Relaxed surfaces of Ge10Te8MoSe4Li (Cm)

Miller indices refer to the conventional cell with roughly a = 14.2 Å, b = 8.2 Å, c = 20.9 Å, beta = 90.1°. A slab's termination, or an adsorbate's site, needn't be the most stable one. Unless it was free, the lattice is the bulk crystal's, which may come from another functional.

A (001) slab (40 Ge, 4 Li, 4 Mo, 16 Se and 32 Te atoms, net moment 0.7 μB), relaxed in r2SCAN+rVV10 with the first 71 atoms held:
96
Lattice="8.1576 0 0 4.0438 7.0848 0 0 0 54.27" pbc="T T F"
Se 0.126 0.073 12.22
Se 4.205 0.073 12.224
Se 2.148 3.616 12.224
Se 6.223 3.614 12.21
Ge 6.248 1.256 14.21
Ge 4.188 4.804 14.21
Ge 8.262 4.797 14.221
Ge 2.154 1.251 14.272
Te 4.225 2.453 15.747
Te 10.303 5.983 15.711
Te 8.249 2.452 15.759
Te 6.219 5.949 15.759
Ge 4.221 0.074 17.83
Ge 2.157 3.63 17.83
Li 6.18 3.589 17.83
Ge 0.135 0.078 17.927
Te 6.215 1.169 19.441
Te 2.221 1.29 19.35
Te 4.096 4.818 19.441
Te 8.307 4.823 19.361
Mo 10.249 5.951 21.161
Ge 8.298 2.433 21.355
Ge 6.227 6.001 21.355
Li 4.261 2.474 21.829
Se 0.035 0.02 22.544
Se 10.193 3.753 22.617
Se 8.313 6.992 22.617
Se 6.473 3.759 22.699
Mo 8.374 4.862 24.212
Ge 2.221 1.29 24.613
Ge 6.337 1.274 24.557
Ge 4.248 4.872 24.557
Te 8.343 2.584 25.951
Te 6.38 5.965 25.951
Te 10.305 5.983 25.959
Te 4.266 2.477 26.077
Ge 0.214 0.124 28.214
Ge 4.293 0.123 28.193
Ge 2.235 3.667 28.193
Ge 6.327 3.674 28.201
Te 2.245 1.303 29.704
Te 6.331 1.301 29.704
Te 8.351 4.849 29.717
Te 4.269 4.853 29.704
Ge 4.288 2.49 31.87
Ge 8.375 2.498 31.858
Ge 6.322 6.035 31.858
Ge 10.393 6.035 31.857
Se 0.225 0.13 33.122
Se 4.303 0.13 33.126
Se 2.246 3.673 33.126
Se 6.322 3.671 33.113
Ge 6.346 1.313 35.112
Ge 4.286 4.861 35.112
Ge 8.361 4.855 35.124
Ge 2.252 1.308 35.175
Te 4.323 2.51 36.649
Te 10.402 6.04 36.614
Te 8.348 2.509 36.662
Te 6.317 6.006 36.662
Ge 4.32 0.131 38.733
Li 6.279 3.646 38.732
Ge 2.255 3.687 38.733
Ge 0.233 0.135 38.829
Te 6.313 1.226 40.343
Te 2.32 1.347 40.253
Te 4.194 4.875 40.343
Te 8.405 4.88 40.264
Mo 10.347 6.008 42.064
Ge 8.397 2.49 42.258
Ge 6.325 6.058 42.258
Ge 0.095 0.055 7.26
Ge 4.189 0.068 7.257
Ge 2.136 3.605 7.257
Ge 6.195 3.597 7.259
Te 2.141 1.243 8.729
Te 6.223 1.246 8.742
Te 4.167 4.787 8.742
Te 8.243 4.786 8.728
Ge 4.181 2.427 10.998
Ge 8.269 2.436 10.999
Ge 6.215 5.974 10.999
Ge 10.283 5.971 10.997
Se 0.14 0.081 43.418
Se 10.258 3.821 43.51
Se 8.403 7.015 43.51
Se 6.585 3.824 43.584
Li 4.328 2.513 43.851
Mo 8.453 4.908 45.116
Ge 2.288 1.329 45.613
Ge 6.447 1.326 45.571
Ge 4.347 4.942 45.571
Te 8.431 2.662 46.864
Te 6.491 6.003 46.864
Te 10.37 6.021 46.858
Te 4.361 2.532 47.016
